Relaxed structures from a DFT study of these cases:
- the reaction In* + F* + H2(g) → InH* + HF(g) at a top In atom (originally bonded to 3 O and 3 F) on fluorinated bixbyite In2O3(111), with 3.4 F per nm²
- gaseous InHF2
- the reaction InH* + 2 F* → In vacancy + InHF2(g) at a top In atom (originally bonded to 3 O and 3 F) on fluorinated bixbyite In2O3(111), with 3.4 F per nm²
- the reaction In* + 3 F* → In vacancy + InF3(g) at a top In atom (originally bonded to 3 O and 3 F) on fluorinated bixbyite In2O3(111), with 3.4 F per nm²
- the reaction In* + 3 F* + H2(g) → In vacancy + InHF2(g) + HF(g) at a top In atom (originally bonded to 3 O and 3 F) on fluorinated bixbyite In2O3(111), with 3.4 F per nm²
- a top In atom (originally bonded to 3 O and 3 F) carrying 1 H (the surface has 1 F fewer) on fluorinated bixbyite In2O3(111), with 3.4 F per nm²

They can include metastable forms and reference structures, such as a clean host or a free molecule. Learned potentials proposed many of the starting structures, and made any amorphous part.

A slab (11 F, 1 H, 48 In and 66 O atoms), relaxed in r2SCAN+rVV10 with the first 43 atoms held:
126
Lattice="14.3236 0 0 -7.1618 12.4046 0 0 0 27.5" pbc="T T F"
F 4.151 0.143 6.001
F 12.12 3.526 6
F 5.206 8.733 6
F -0.077 6.39 6.285
F 1.662 9.144 6.285
F -1.592 9.274 6.285
O 3.451 6.006 6.653
O -3.689 6.41 6.653
O 0.23 12.391 6.653
O 8.844 3.03 6.839
O 5.36 3.228 6.839
O 7.274 6.145 6.839
O 10.521 0.148 6.889
O 2.026 3.216 6.889
O 8.93 9.039 6.889
In -1.907 5.341 7.19
In 3.485 8.084 7.189
In -1.586 11.382 7.19
In 3.672 1.929 7.34
In 7.034 1.99 7.258
In 10.812 2.217 7.339
In 9.079 5.097 7.258
In 5.366 5.315 7.258
In 6.993 8.256 7.339
In -0.003 8.269 7.433
In 1.715 5.209 7.535
In -3.512 8.311 7.535
In 1.789 11.287 7.535
In 0.351 2.24 7.654
In -5.401 10.977 7.653
In 5.042 11.591 7.654
O 1.878 0.639 7.798
O 12.827 1.309 7.797
O 6.772 10.455 7.797
O -0.246 4.362 8.107
O 3.502 10.012 8.106
O -3.265 10.432 8.107
O 5.278 0.785 8.201
O 11.001 4.179 8.202
O 5.2 7.438 8.201
O -1.668 7.31 8.318
O 1.661 7.307 8.317
O -0.001 10.191 8.318
O 7.311 2.251 9.331
O 5.436 4.949 9.332
O 8.709 5.215 9.327
O 10.553 1.846 9.54
O 3.482 2.34 9.53
O 7.438 8.23 9.541
O 1.93 4.871 9.712
O -3.91 8.282 9.702
O 1.973 11.644 9.707
O 0.29 2.024 9.835
O -5.556 11.128 9.829
O 5.261 11.655 9.839
In 2.069 0.859 10.141
In 5.424 1.288 10.207
In 12.541 1.351 10.157
In 10.471 4.062 10.196
In 5.553 7.072 10.212
In 6.885 10.199 10.177
In 0.008 4.129 10.318
In -3.572 10.324 10.305
In 3.576 10.338 10.313
In 7.147 4.14 10.368
In 8.756 1.204 10.466
In 3.816 4.208 10.477
In 1.779 6.918 10.473
In 8.888 6.992 10.462
In -2.064 7.387 10.472
In 0.276 10.488 10.47
O -0.299 6.231 10.803
O 1.898 9.019 10.789
O -1.594 9.52 10.782
O -1.941 3.416 10.897
O 5.187 9.049 10.943
O -3.237 12.357 10.909
O 6.885 0.048 11.126
O 10.827 5.936 11.133
O 3.754 6.416 11.134
O 5.587 3.047 11.383
O 8.876 3.334 11.381
O 6.988 6.039 11.377
O 1.698 0.943 12.251
O 12.665 1.008 12.331
O 7.15 10.546 12.329
O 9.124 0.855 12.468
O 3.281 4.057 12.471
O 9.007 7.502 12.46
O -3.878 10.204 12.496
O 3.62 10.674 12.513
O 0.2 3.881 12.573
O 1.478 6.962 12.834
O -1.874 7.628 12.825
O 0.384 10.21 12.822
In 12.508 3.119 13.032
In -0.363 6.027 12.987
In 2.112 9.083 12.973
In -1.76 9.688 12.966
In 5.356 9.431 13.111
In -3.649 12.341 13.076
In 0.032 0.063 13.241
In 7.335 0.009 13.322
In 3.482 6.037 13.327
In 10.619 6.376 13.324
In 10.837 0.194 13.449
In 8.734 9.323 13.438
In 1.884 2.879 13.485
In 8.929 2.973 13.464
In 5.226 3.16 13.464
In 7.255 6.3 13.457
O 3.79 8.128 13.74
O -1.768 11.62 13.741
O -2.058 5.082 13.755
O 7.042 2.113 13.876
O 8.937 5.071 13.871
O 5.445 5.233 13.865
O 3.684 1.822 14.008
O 10.86 2.279 14.015
O 6.91 8.323 14
F -5.496 11.378 14.339
F 5.461 11.532 14.346
H 0.393 1.669 14.354
F -4.149 8.151 14.637
F 1.954 11.926 14.644
F 2.173 4.748 14.655

A molecule (2 F, 1 H and 1 In atoms), relaxed in r2SCAN+rVV10:
4
pbc="F F F"
In -0.06 0.053 0.149
H -0.677 0.564 1.625
F 1.177 -1.403 -0.17
F -0.44 0.786 -1.603

A molecule (4 F, 2 H and 2 In atoms), relaxed in r2SCAN+rVV10:
8
pbc="F F F"
In 0.773 -0.039 1.459
H 2.432 0.062 1.68
F -0.768 -0.222 2.614
F -0.089 1.305 0.083
In -0.773 0.039 -1.459
H -2.433 -0.063 -1.673
F 0.764 0.222 -2.619
F 0.094 -1.305 -0.085

A molecule (4 F, 2 H and 2 In atoms), relaxed in r2SCAN+rVV10:
8
pbc="F F F"
In 1.359 0.636 0.717
H 1.999 0.251 2.222
F 1.841 1.845 -0.705
F 0.709 -1.041 -0.393
In -1.379 -0.752 -0.545
H -2.288 -1.92 0.25
F -1.495 0.148 -2.246
F -0.746 0.832 0.701
